Relaxed structures: Fm-3m Al(100) on Fm-3m ThGe(100)

9 cells of Al(100) on 4 of ThGe(100), with [01-1] along [011]; the film is strained by +1.8% and +1.8% in the plane and −1.7% along its normal. The learned potential PET-MAD placed the film on the substrate, for up to three pairs of terminations. DFT then relaxed up to 6 Å on each side of the interface, with the rest of the substrate held and the rest of the film rigid, and the same atoms of each slab alone.

The strained slab of Fm-3m Al(100) alone (Al54), relaxed in r2SCAN+rVV10:
54
Lattice="8.5902 0 0 0 8.5902 0 0 0 23.04" pbc="T T F"
Al 0.715 2.162 6.614
Al 3.578 2.162 6.614
Al 6.441 2.162 6.614
Al 0.715 5.025 6.614
Al 3.578 5.025 6.614
Al 6.441 5.025 6.614
Al 0.715 7.889 6.614
Al 3.578 7.889 6.614
Al 6.441 7.889 6.614
Al 2.146 0.73 8.556
Al 5.01 0.73 8.556
Al 7.873 0.73 8.556
Al 2.146 3.594 8.556
Al 5.01 3.594 8.556
Al 7.873 3.594 8.556
Al 2.146 6.457 8.556
Al 5.01 6.457 8.556
Al 7.873 6.457 8.556
Al 0.715 2.162 10.464
Al 3.578 2.162 10.464
Al 6.441 2.162 10.464
Al 0.715 5.026 10.464
Al 3.578 5.026 10.464
Al 6.441 5.026 10.464
Al 0.715 7.889 10.464
Al 3.578 7.889 10.464
Al 6.441 7.889 10.464
Al 2.147 0.731 12.515
Al 5.01 0.731 12.515
Al 7.874 0.731 12.515
Al 2.147 3.594 12.515
Al 5.01 3.594 12.515
Al 7.874 3.594 12.515
Al 2.147 6.458 12.515
Al 5.01 6.458 12.515
Al 7.874 6.458 12.515
Al 0.714 2.162 14.5
Al 3.578 2.162 14.5
Al 6.441 2.162 14.5
Al 0.714 5.025 14.5
Al 3.578 5.025 14.5
Al 6.441 5.025 14.5
Al 0.714 7.888 14.5
Al 3.578 7.888 14.5
Al 6.441 7.888 14.5
Al 2.145 0.728 16.501
Al 5.008 0.728 16.501
Al 7.872 0.728 16.501
Al 2.145 3.591 16.501
Al 5.008 3.591 16.501
Al 7.872 3.591 16.501
Al 2.145 6.455 16.501
Al 5.008 6.455 16.501
Al 7.872 6.455 16.501
